Relaxed structures from a DFT study of an adlayer of Cp on Al-terminated γ-TiAl(110)

They can include metastable forms and reference structures, such as a clean host or a free molecule. Learned potentials proposed many of the starting structures, and made any amorphous part.

A slab (Al64C45H45Ti48), relaxed in rev-vdW-DF2 with the first 64 atoms held:
202
Lattice="13.8647 0 0 -4.3372 13.1689 0 0 0 27.5" pbc="T T F"
Al 5.795 0.823 6
Al 12.727 0.823 6
Al 3.519 2.469 6
Al 10.452 2.469 6
Al 1.244 4.115 6
Al 8.177 4.115 6
Al -1.031 5.761 6
Al 5.901 5.761 6
Al 3.626 7.407 6
Al 10.559 7.407 6
Al 1.351 9.054 6
Al 8.283 9.054 6
Al -0.924 10.7 6
Al 6.008 10.7 6
Al -3.2 12.346 6
Al 3.733 12.346 6
Ti 3.466 0 7.404
Ti 10.399 0 7.404
Ti 1.191 1.646 7.404
Ti 8.123 1.646 7.404
Ti -1.084 3.292 7.404
Ti 5.848 3.292 7.404
Ti 3.573 4.938 7.404
Ti 10.505 4.938 7.404
Ti 1.298 6.584 7.404
Ti 8.23 6.584 7.404
Ti -0.978 8.23 7.404
Ti 5.955 8.23 7.404
Ti -3.253 9.877 7.404
Ti 3.679 9.877 7.404
Ti 1.404 11.523 7.404
Ti 8.337 11.523 7.404
Al 5.795 0.823 8.808
Al 12.727 0.823 8.808
Al 3.519 2.469 8.808
Al 10.452 2.469 8.808
Al 1.244 4.115 8.808
Al 8.177 4.115 8.808
Al -1.031 5.761 8.808
Al 5.901 5.761 8.808
Al 3.626 7.407 8.808
Al 10.559 7.407 8.808
Al 1.351 9.054 8.808
Al 8.283 9.054 8.808
Al -0.924 10.7 8.808
Al 6.008 10.7 8.808
Al -3.2 12.346 8.808
Al 3.733 12.346 8.808
Ti 3.466 0 10.212
Ti 10.399 0 10.212
Ti 1.191 1.646 10.212
Ti 8.123 1.646 10.212
Ti -1.084 3.292 10.212
Ti 5.848 3.292 10.212
Ti 3.573 4.938 10.212
Ti 10.505 4.938 10.212
Ti 1.298 6.584 10.212
Ti 8.23 6.584 10.212
Ti -0.978 8.23 10.212
Ti 5.955 8.23 10.212
Ti -3.253 9.877 10.212
Ti 3.679 9.877 10.212
Ti 1.404 11.523 10.212
Ti 8.337 11.523 10.212
Al 5.762 0.803 11.597
Al 12.751 0.848 11.639
Al 3.495 2.422 11.623
Al 10.453 2.513 11.62
Al 1.25 4.084 11.644
Al -1.006 5.75 11.629
Al 3.673 7.422 11.625
Al 10.569 7.403 11.588
Al 8.25 9.037 11.621
Al 1.354 9.052 11.606
Al -0.935 10.733 11.601
Al 5.97 10.679 11.589
Al 3.711 12.32 11.609
Al -3.206 12.367 11.648
Al 8.213 4.135 11.687
Al 5.955 5.786 11.662
Ti 3.572 4.924 12.949
Ti 10.549 9.816 12.944
Ti 8.208 11.553 12.908
Ti 10.305 0.012 12.971
Ti 8.067 1.571 12.965
Ti -1.02 3.273 13.042
Ti 5.845 3.264 12.988
Ti 1.336 6.612 13.011
Ti -0.955 8.25 12.996
Ti 3.658 9.859 13.019
Ti 1.393 11.49 13.011
Ti 10.588 4.982 13.085
Ti 8.363 6.644 13.075
Ti 6.013 8.246 13.225
Ti -0.899 13.142 13.198
Ti 1.2 1.524 13.378
Al 5.877 0.83 14.267
Al 10.257 2.477 14.33
Al 3.663 2.576 14.348
Al -1.028 10.667 14.286
Al 6.008 10.82 14.26
Al 5.812 5.58 14.415
Al -0.864 5.913 14.4
Al 3.564 7.304 14.377
Al 10.713 7.615 14.395
Al -3.595 11.987 14.389
Al 12.575 0.861 14.557
Al 1.372 4.209 14.554
Al 3.719 12.338 14.613
Al 8.436 9.377 14.68
Al 1.123 8.894 14.788
C 9.589 5.782 15.031
H 8.469 5.707 15.061
Al 7.212 3.136 15.172
C 10.333 4.434 15.177
C 2.705 0.877 15.261
H 6.214 8.422 15.276
C 1.244 0.862 15.639
C -1.089 12.634 15.561
C 5.524 7.642 15.71
C 11.665 4.859 15.792
H 9.775 3.839 15.938
H 3.206 1.565 16.005
H -0.104 12.62 16.037
H 0.841 1.767 16.105
H 12.297 4.064 16.202
C 10.156 6.579 16.201
H 3.829 9.004 16.207
H 1.473 11.453 16.226
H 9.773 0.99 16.291
H 2.133 5.477 16.31
C -2.165 11.99 16.336
C 4.305 8.043 16.378
H 4.035 10.804 16.448
C -3.295 12.772 16.379
H 7.067 6.174 16.49
C 6.026 6.498 16.457
H 7.61 12.77 16.546
C 11.989 0.7 16.628
H 4.149 3.828 16.614
C 1.968 4.441 16.634
C 11.345 6.006 16.613
C 10.695 1.402 16.702
C 3.638 11.8 16.676
H 9.593 7.3 16.783
H 7.92 8.155 16.79
C 8.187 9.222 16.793
H -2.092 11.011 16.812
C 1.043 8.942 16.93
C 2.199 11.945 16.865
H 9.667 12.463 16.902
C 3.147 3.672 17.014
H 8.176 2.221 17.144
H 2.056 9.35 17.072
C 7.514 3.11 17.19
H 6.079 9.987 17.184
H 10.399 9.155 17.344
H -1.87 6.427 17.378
H 1.402 6.751 17.415
C 7.147 10.081 17.378
H -0.058 10.875 17.389
C 5.11 6.238 17.509
C 4.087 7.177 17.475
C 9.418 9.602 17.501
C -0.014 9.799 17.496
C 0.961 4.128 17.628
C 0.798 7.637 17.552
C 12.782 1.286 17.691
H 5.633 1.954 17.714
C 10.773 2.344 17.722
H -0.03 4.573 17.681
H 9.008 4.789 17.68
C 4.239 12.505 17.8
C 8.103 4.245 17.945
H -0.077 1 17.977
C 6.301 2.77 17.97
H 5.302 12.533 18.018
C 1.971 12.737 17.971
C 2.824 2.895 18.115
H 9.978 3 18.064
H 5.206 5.439 18.233
H 3.268 7.249 18.186
C 12.06 2.286 18.311
C -0.818 9.058 18.326
C 7.726 10.922 18.299
C -0.301 7.716 18.371
C 9.133 10.627 18.372
H 0.996 13.033 18.359
C 1.474 3.176 18.491
H 3.487 2.201 18.632
C 3.238 13.079 18.553
H -1.664 9.429 18.904
H 7.214 11.675 18.897
C 7.337 4.499 19.046
H -0.685 6.91 18.999
H 9.849 11.137 19.019
H 12.409 2.922 19.124
C 6.218 3.582 19.063
H 0.948 2.713 19.325
H 7.713 0.53 19.438
H 5.434 3.559 19.82
H 7.518 5.283 19.782

A slab (Al64C45H45Ti48), relaxed in rev-vdW-DF2 with the first 64 atoms held:
202
Lattice="13.8647 0 0 -4.3372 13.1689 0 0 0 27.5" pbc="T T F"
Al 5.795 0.823 6
Al 12.727 0.823 6
Al 3.519 2.469 6
Al 10.452 2.469 6
Al 1.244 4.115 6
Al 8.177 4.115 6
Al -1.031 5.761 6
Al 5.901 5.761 6
Al 3.626 7.407 6
Al 10.559 7.407 6
Al 1.351 9.054 6
Al 8.283 9.054 6
Al -0.924 10.7 6
Al 6.008 10.7 6
Al -3.2 12.346 6
Al 3.733 12.346 6
Ti 3.466 0 7.404
Ti 10.399 0 7.404
Ti 1.191 1.646 7.404
Ti 8.123 1.646 7.404
Ti -1.084 3.292 7.404
Ti 5.848 3.292 7.404
Ti 3.573 4.938 7.404
Ti 10.505 4.938 7.404
Ti 1.298 6.584 7.404
Ti 8.23 6.584 7.404
Ti -0.978 8.23 7.404
Ti 5.955 8.23 7.404
Ti -3.253 9.877 7.404
Ti 3.679 9.877 7.404
Ti 1.404 11.523 7.404
Ti 8.337 11.523 7.404
Al 5.795 0.823 8.808
Al 12.727 0.823 8.808
Al 3.519 2.469 8.808
Al 10.452 2.469 8.808
Al 1.244 4.115 8.808
Al 8.177 4.115 8.808
Al -1.031 5.761 8.808
Al 5.901 5.761 8.808
Al 3.626 7.407 8.808
Al 10.559 7.407 8.808
Al 1.351 9.054 8.808
Al 8.283 9.054 8.808
Al -0.924 10.7 8.808
Al 6.008 10.7 8.808
Al -3.2 12.346 8.808
Al 3.733 12.346 8.808
Ti 3.466 0 10.212
Ti 10.399 0 10.212
Ti 1.191 1.646 10.212
Ti 8.123 1.646 10.212
Ti -1.084 3.292 10.212
Ti 5.848 3.292 10.212
Ti 3.573 4.938 10.212
Ti 10.505 4.938 10.212
Ti 1.298 6.584 10.212
Ti 8.23 6.584 10.212
Ti -0.978 8.23 10.212
Ti 5.955 8.23 10.212
Ti -3.253 9.877 10.212
Ti 3.679 9.877 10.212
Ti 1.404 11.523 10.212
Ti 8.337 11.523 10.212
Al 5.77 0.811 11.593
Al 12.757 0.845 11.637
Al 3.499 2.412 11.631
Al 10.458 2.516 11.617
Al 1.253 4.075 11.639
Al -1.01 5.747 11.629
Al 3.663 7.416 11.635
Al 10.562 7.401 11.591
Al 1.357 9.046 11.619
Al 8.245 9.034 11.624
Al -0.927 10.719 11.603
Al 5.979 10.682 11.582
Al 3.719 12.331 11.601
Al -3.2 12.363 11.643
Al 8.213 4.137 11.681
Al 5.948 5.786 11.66
Ti 10.536 9.816 12.937
Ti 8.212 11.552 12.906
Ti 10.312 0.018 12.963
Ti 8.083 1.588 12.959
Ti -1.007 3.263 13.041
Ti 5.855 3.272 12.991
Ti 3.573 4.903 12.952
Ti 1.324 6.583 13.024
Ti -0.962 8.236 13.006
Ti 3.7 9.883 12.984
Ti 1.424 11.533 12.979
Ti 10.579 4.978 13.086
Ti 8.344 6.635 13.08
Ti 5.996 8.248 13.233
Ti -0.876 13.107 13.196
Ti 1.224 1.502 13.385
Al 5.895 0.828 14.259
Al 10.284 2.483 14.326
Al -1.006 10.622 14.284
Al 6.013 10.827 14.258
Al 3.678 2.543 14.365
Al 5.812 5.592 14.418
Al -0.887 5.875 14.393
Al 3.517 7.285 14.387
Al 10.7 7.61 14.389
Al -3.582 12.014 14.377
Al 12.56 0.848 14.543
Al 1.371 4.174 14.56
Al 3.703 12.31 14.598
Al 8.429 9.378 14.683
C 9.594 5.779 15.042
H 8.474 5.703 15.071
Al 0.772 8.43 15.073
Al 7.217 3.134 15.175
C 10.345 4.436 15.195
C 2.767 0.799 15.284
H 6.162 8.436 15.299
C 1.303 0.762 15.641
C -1.031 12.547 15.569
C 5.488 7.645 15.733
C 11.667 4.866 15.827
H 9.779 3.835 15.945
H 3.267 1.476 16.032
H -0.037 12.522 16.028
H 0.86 1.668 16.067
H 12.298 4.072 16.24
C 10.157 6.588 16.207
H 3.76 8.979 16.211
H 1.521 11.187 16.235
H 9.792 0.994 16.267
C -2.104 11.902 16.349
H 2.045 5.478 16.37
C 4.243 8.018 16.372
H 4.149 10.759 16.422
C -3.237 12.682 16.393
H 7.038 6.19 16.519
C 5.995 6.51 16.483
H 7.602 12.721 16.518
C 11.996 0.647 16.618
H 4.145 3.895 16.576
C 1.94 4.42 16.644
C 11.345 6.019 16.634
C 10.719 1.38 16.689
C 3.663 11.712 16.662
H 9.591 7.314 16.779
H 7.917 8.146 16.782
C 8.179 9.214 16.797
H -2.031 10.922 16.821
C 2.219 11.734 16.865
H 9.719 12.371 16.904
C 3.154 3.682 16.976
H 8.232 2.186 17.123
C 7.546 3.054 17.187
C 0.915 8.681 17.163
H 1.951 9.051 17.21
H 6.064 9.964 17.182
H -1.872 6.447 17.398
H 10.387 9.149 17.372
C 7.131 10.061 17.383
C 5.064 6.224 17.514
C 4.018 7.137 17.458
C 9.402 9.591 17.522
H -0.081 10.693 17.471
C 0.956 4.009 17.624
C 12.795 1.205 17.69
H 5.698 1.831 17.675
C 10.815 2.317 17.715
H -0.053 4.406 17.706
H 8.986 4.769 17.704
C -0.083 9.63 17.681
H 1.196 6.515 17.825
C 4.216 12.476 17.769
C 6.327 2.679 17.936
C 0.632 7.438 17.898
H -0.076 0.885 17.981
C 2.872 2.837 18.039
H 10.037 2.996 18.049
C 8.088 4.204 17.95
C 1.938 12.532 17.957
H 5.276 12.589 17.979
H 3.179 7.18 18.147
H 5.163 5.424 18.238
C 12.094 2.217 18.315
C 7.697 10.895 18.318
H 0.946 12.769 18.345
C 1.515 3.039 18.436
C 9.104 10.605 18.402
H 3.566 2.142 18.512
C 3.179 12.981 18.522
C -0.906 8.993 18.574
C -0.453 7.633 18.716
H 7.174 11.639 18.918
C 6.189 3.5 19.018
C 7.282 4.445 19.027
H 12.452 2.836 19.137
H -1.731 9.443 19.127
H 9.811 11.11 19.061
H 1.018 2.514 19.25
H 7.612 0.455 19.397
H -0.885 6.891 19.388
H 5.387 3.461 19.755
H 7.421 5.239 19.761

A slab (Al64C50H50Ti48), relaxed in rev-vdW-DF2 with the first 64 atoms held:
212
Lattice="13.8647 0 0 -4.3372 13.1689 0 0 0 27.5" pbc="T T F"
Al 5.795 0.823 6
Al 12.727 0.823 6
Al 3.519 2.469 6
Al 10.452 2.469 6
Al 1.244 4.115 6
Al 8.177 4.115 6
Al -1.031 5.761 6
Al 5.901 5.761 6
Al 3.626 7.407 6
Al 10.559 7.407 6
Al 1.351 9.054 6
Al 8.283 9.054 6
Al -0.924 10.7 6
Al 6.008 10.7 6
Al -3.2 12.346 6
Al 3.733 12.346 6
Ti 3.466 0 7.404
Ti 10.399 0 7.404
Ti 1.191 1.646 7.404
Ti 8.123 1.646 7.404
Ti -1.084 3.292 7.404
Ti 5.848 3.292 7.404
Ti 3.573 4.938 7.404
Ti 10.505 4.938 7.404
Ti 1.298 6.584 7.404
Ti 8.23 6.584 7.404
Ti -0.978 8.23 7.404
Ti 5.955 8.23 7.404
Ti -3.253 9.877 7.404
Ti 3.679 9.877 7.404
Ti 1.404 11.523 7.404
Ti 8.337 11.523 7.404
Al 5.795 0.823 8.808
Al 12.727 0.823 8.808
Al 3.519 2.469 8.808
Al 10.452 2.469 8.808
Al 1.244 4.115 8.808
Al 8.177 4.115 8.808
Al -1.031 5.761 8.808
Al 5.901 5.761 8.808
Al 3.626 7.407 8.808
Al 10.559 7.407 8.808
Al 1.351 9.054 8.808
Al 8.283 9.054 8.808
Al -0.924 10.7 8.808
Al 6.008 10.7 8.808
Al -3.2 12.346 8.808
Al 3.733 12.346 8.808
Ti 3.466 0 10.212
Ti 10.399 0 10.212
Ti 1.191 1.646 10.212
Ti 8.123 1.646 10.212
Ti -1.084 3.292 10.212
Ti 5.848 3.292 10.212
Ti 3.573 4.938 10.212
Ti 10.505 4.938 10.212
Ti 1.298 6.584 10.212
Ti 8.23 6.584 10.212
Ti -0.978 8.23 10.212
Ti 5.955 8.23 10.212
Ti -3.253 9.877 10.212
Ti 3.679 9.877 10.212
Ti 1.404 11.523 10.212
Ti 8.337 11.523 10.212
Al -1.042 5.74 11.549
Al 5.767 0.823 11.643
Al 3.55 2.494 11.631
Al 1.276 4.137 11.599
Al 5.963 5.725 11.588
Al 3.655 7.384 11.572
Al 10.563 7.415 11.602
Al 8.316 9.039 11.615
Al 1.304 9.105 11.598
Al 5.986 10.697 11.581
Al 3.696 12.307 11.642
Al -3.206 12.356 11.615
Al 12.717 0.833 11.686
Al 10.478 2.427 11.67
Al 8.195 4.078 11.679
Al -0.971 10.741 11.677
Ti 1.329 6.636 12.865
Ti -0.996 8.244 12.947
Ti 5.96 8.213 12.936
Ti 3.616 9.815 12.909
Ti 8.068 1.537 13.012
Ti 3.708 4.926 12.966
Ti 10.491 4.912 13.006
Ti 8.278 6.605 12.978
Ti 8.27 11.381 12.993
Ti 3.427 0.155 13.098
Ti 1.271 11.54 13.115
Ti 1.296 1.868 13.2
Ti 5.966 3.241 13.202
Ti -0.977 3.317 13.248
Ti 5.943 13.051 13.211
Ti -3.204 9.856 13.282
Al -0.871 5.824 14.145
Al 5.965 5.941 14.246
Al -3.259 12.521 14.209
Al 12.644 0.691 14.347
Al 5.945 10.542 14.259
Al 10.453 2.519 14.391
Al 1.548 4.481 14.379
Al 10.445 7.251 14.395
Al 3.642 7.467 14.457
Al 1.381 9.199 14.482
Al 5.691 0.677 14.577
Al 8.232 9.049 14.592
Al 3.535 11.971 14.612
H 8.45 2.131 14.723
Al 3.578 2.557 14.725
H -0.659 8.663 14.725
C 7.277 2.254 14.989
C -1.845 8.676 14.958
H 6.119 4.117 15.102
H 5.697 12.928 15.209
C 0.447 2.883 15.269
C 12.782 2.873 15.317
Al 8.7 4.932 15.33
H -3.066 10.521 15.281
Al -0.747 11.472 15.283
H 0.925 1.893 15.441
C 7.085 3.627 15.582
C -1.358 4.357 15.606
C 10.78 0.512 15.659
C -2.119 9.957 15.673
H 11.484 4.601 15.903
H -1.475 6.732 16.039
H 0.511 7.437 16.018
C -2.148 7.598 15.981
C 6.976 1.318 16.129
H 8.042 12.162 16.128
H 12.462 2.3 16.196
H 7.6 0.431 16.261
C 0.806 3.897 16.347
H 2.765 6.242 16.266
C 7.632 13.153 16.338
C 2.718 7.329 16.424
C 1.377 7.953 16.433
H 3.83 10.365 16.353
C 10.257 1.539 16.548
H 9.239 1.924 16.548
C -0.272 4.707 16.549
H 4.533 5.104 16.459
H 6.088 7.82 16.535
H 1.31 0.274 16.604
H 4.766 2.428 16.672
C 8.074 8.914 16.653
C 3.638 11.41 16.652
H 3.988 0.133 16.8
C 3.815 2.973 16.81
H 8.767 8.067 16.754
H 9.828 6.431 16.91
C 6.806 3.436 17.012
H 1.699 3.856 16.962
C 6.669 8.624 16.985
H 1.415 11.308 16.995
C 4.024 4.4 17.119
C -2.38 9.597 17.08
C -1.021 12.5 17.155
C 6.774 2.116 17.32
H -0.323 5.508 17.29
C 9.221 5.59 17.281
C -2.383 8.256 17.254
H 5.724 11.984 17.329
C -2.443 12.851 17.31
C 2.379 11.648 17.36
C 8.419 10.051 17.512
H 9.388 10.535 17.546
C 4.658 12.024 17.511
C 12.102 0.656 17.579
C 3.391 7.861 17.569
C 1.311 8.78 17.572
C 11.079 1.587 17.703
H 10.941 4.164 17.713
H 6.637 4.254 17.704
H 4.402 7.595 17.871
H 0.432 9.349 17.878
C 6.246 9.506 17.95
H -2.554 10.327 17.855
C 3.15 2.456 18.017
C 10.011 4.609 18.048
H 7.391 6.734 18.027
H 2.892 1.422 18.201
C 8.15 5.982 18.218
H -2.544 7.73 18.197
C 2.554 8.747 18.241
H 12.878 0.472 18.317
H 6.605 1.701 18.311
C 7.335 10.385 18.279
C 3.489 4.689 18.351
H 5.256 9.566 18.391
C -0.66 11.918 18.449
C 2.632 12.369 18.501
H 10.9 2.22 18.566
C -2.87 12.464 18.565
C 4.05 12.604 18.593
H 0.322 11.554 18.726
H 3.451 5.667 18.827
C 2.957 3.479 18.912
H 7.283 11.196 19.005
H -3.874 12.557 18.972
H 2.813 9.338 19.118
H 1.895 12.741 19.212
C 9.417 4.395 19.266
C -1.761 11.901 19.273
H 8.884 -0.001 19.382
C 8.268 5.254 19.374
H 2.479 3.389 19.887
H 9.764 3.711 20.041
H 7.599 5.31 20.232
H -1.798 11.495 20.284

A slab (Al64C50H50Ti48), relaxed in rev-vdW-DF2 with the first 64 atoms held:
212
Lattice="13.8647 0 0 -4.3372 13.1689 0 0 0 27.5" pbc="T T F"
Al 5.795 0.823 6
Al 12.727 0.823 6
Al 3.519 2.469 6
Al 10.452 2.469 6
Al 1.244 4.115 6
Al 8.177 4.115 6
Al -1.031 5.761 6
Al 5.901 5.761 6
Al 3.626 7.407 6
Al 10.559 7.407 6
Al 1.351 9.054 6
Al 8.283 9.054 6
Al -0.924 10.7 6
Al 6.008 10.7 6
Al -3.2 12.346 6
Al 3.733 12.346 6
Ti 3.466 0 7.404
Ti 10.399 0 7.404
Ti 1.191 1.646 7.404
Ti 8.123 1.646 7.404
Ti -1.084 3.292 7.404
Ti 5.848 3.292 7.404
Ti 3.573 4.938 7.404
Ti 10.505 4.938 7.404
Ti 1.298 6.584 7.404
Ti 8.23 6.584 7.404
Ti -0.978 8.23 7.404
Ti 5.955 8.23 7.404
Ti -3.253 9.877 7.404
Ti 3.679 9.877 7.404
Ti 1.404 11.523 7.404
Ti 8.337 11.523 7.404
Al 5.795 0.823 8.808
Al 12.727 0.823 8.808
Al 3.519 2.469 8.808
Al 10.452 2.469 8.808
Al 1.244 4.115 8.808
Al 8.177 4.115 8.808
Al -1.031 5.761 8.808
Al 5.901 5.761 8.808
Al 3.626 7.407 8.808
Al 10.559 7.407 8.808
Al 1.351 9.054 8.808
Al 8.283 9.054 8.808
Al -0.924 10.7 8.808
Al 6.008 10.7 8.808
Al -3.2 12.346 8.808
Al 3.733 12.346 8.808
Ti 3.466 0 10.212
Ti 10.399 0 10.212
Ti 1.191 1.646 10.212
Ti 8.123 1.646 10.212
Ti -1.084 3.292 10.212
Ti 5.848 3.292 10.212
Ti 3.573 4.938 10.212
Ti 10.505 4.938 10.212
Ti 1.298 6.584 10.212
Ti 8.23 6.584 10.212
Ti -0.978 8.23 10.212
Ti 5.955 8.23 10.212
Ti -3.253 9.877 10.212
Ti 3.679 9.877 10.212
Ti 1.404 11.523 10.212
Ti 8.337 11.523 10.212
Al -1.038 5.74 11.537
Al 5.746 0.829 11.643
Al 10.447 2.427 11.631
Al 3.518 2.508 11.649
Al 1.266 4.14 11.631
Al 5.972 5.735 11.586
Al 3.651 7.393 11.568
Al 10.566 7.424 11.6
Al 1.299 9.104 11.605
Al 8.313 9.053 11.613
Al 5.987 10.704 11.581
Al 3.698 12.305 11.639
Al -3.206 12.351 11.613
Al 12.717 0.813 11.668
Al 8.192 4.082 11.682
Al -0.972 10.738 11.691
Ti 1.34 6.641 12.887
Ti 5.951 8.227 12.937
Ti 3.608 9.815 12.913
Ti 8.038 1.524 13.006
Ti 10.485 4.932 12.999
Ti 3.74 4.96 12.958
Ti 8.283 6.639 12.974
Ti -0.992 8.215 12.966
Ti 8.27 11.395 13
Ti 3.393 0.177 13.097
Ti -1.066 3.299 13.072
Ti 1.268 11.555 13.114
Ti 5.969 3.26 13.194
Ti 5.97 13.09 13.187
Ti -3.205 9.854 13.282
Ti 1.223 1.957 13.372
Al -0.881 5.729 14.126
Al 5.99 5.963 14.249
Al 5.943 10.569 14.245
Al -3.286 12.542 14.213
Al 12.651 0.763 14.347
Al 10.322 2.573 14.312
Al 1.637 4.52 14.446
Al 10.464 7.237 14.397
Al 3.653 7.484 14.479
Al 1.377 9.211 14.477
Al 5.681 0.689 14.57
Al 8.22 9.062 14.61
Al 3.551 11.996 14.595
H 8.441 2.11 14.702
Al 3.63 2.628 14.708
H -0.654 8.649 14.739
C 7.257 2.252 14.986
C -1.844 8.656 14.971
H 6.131 4.128 15.115
C -0.592 2.679 15.23
H 5.734 12.982 15.219
Al 8.706 4.944 15.3
H -3.093 10.494 15.269
Al -0.773 11.48 15.273
C -1.165 4.09 15.496
C 0.872 2.824 15.592
C 7.095 3.63 15.576
C 10.845 0.505 15.687
C -2.135 9.947 15.664
H 11.645 4.123 15.778
H 1.398 1.929 15.945
H 12.822 2.043 16.02
H 0.541 7.392 15.978
C -2.148 7.601 16.01
C 6.984 1.328 16.136
H -1.518 6.706 16.054
H 7.59 0.426 16.25
H 8.062 12.118 16.172
H 2.825 6.245 16.311
H 3.852 10.372 16.337
C 1.384 7.924 16.421
C 7.633 13.093 16.401
C 10.386 1.623 16.501
H 9.369 2.017 16.523
C 0.945 3.979 16.516
C -0.239 4.664 16.488
H 4.649 5.151 16.488
C 2.738 7.332 16.451
H 1.254 0.181 16.641
H 4.815 2.466 16.631
H 6.051 7.853 16.556
C 3.659 11.417 16.637
C 8.044 8.937 16.672
H 3.964 0.12 16.798
C 3.872 3.028 16.781
H 9.75 6.529 16.833
H 8.731 8.084 16.772
C 6.855 3.446 17.015
C 6.641 8.644 17.017
H 1.436 11.312 16.979
C 4.149 4.434 17.142
H -0.459 5.522 17.125
C -2.392 9.609 17.077
H 1.782 4.204 17.171
C 9.21 5.657 17.233
C -1.031 12.478 17.162
C 6.821 2.127 17.328
C -2.391 8.27 17.271
C 2.399 11.655 17.343
H 5.745 11.988 17.322
C -2.45 12.824 17.357
C 1.273 8.772 17.539
C 4.678 12.035 17.496
C 12.174 0.67 17.579
C 11.231 1.698 17.635
H 11.038 4.35 17.578
C 3.369 7.892 17.608
C 8.403 10.054 17.554
H 9.375 10.532 17.588
H 6.722 4.267 17.709
H 0.378 9.333 17.811
H -2.568 10.352 17.841
H 4.375 7.648 17.94
C 3.242 2.484 17.999
C 10.094 4.728 17.957
C 6.234 9.506 18.005
H 2.937 1.456 18.146
H 7.354 6.695 18.058
C 8.162 5.986 18.216
H -2.554 7.755 18.219
C 2.499 8.772 18.242
H 12.944 0.485 18.323
H 6.682 1.717 18.325
C 7.33 10.375 18.34
C 3.706 4.683 18.416
H 11.115 2.401 18.453
H 5.249 9.564 18.458
C -0.633 11.907 18.453
C 2.65 12.383 18.481
C -2.839 12.454 18.628
C 4.067 12.62 18.573
H 0.357 11.55 18.706
C 3.15 3.469 18.949
H 3.746 5.636 18.939
H 2.723 9.378 19.118
H 7.289 11.171 19.084
H -3.834 12.54 19.058
C 9.568 4.475 19.199
H 1.911 12.758 19.187
C -1.708 11.898 19.309
H 8.901 0.017 19.362
C 8.376 5.264 19.362
H 2.724 3.352 19.945
H 9.989 3.812 19.956
H 7.746 5.279 20.251
H -1.714 11.504 20.325
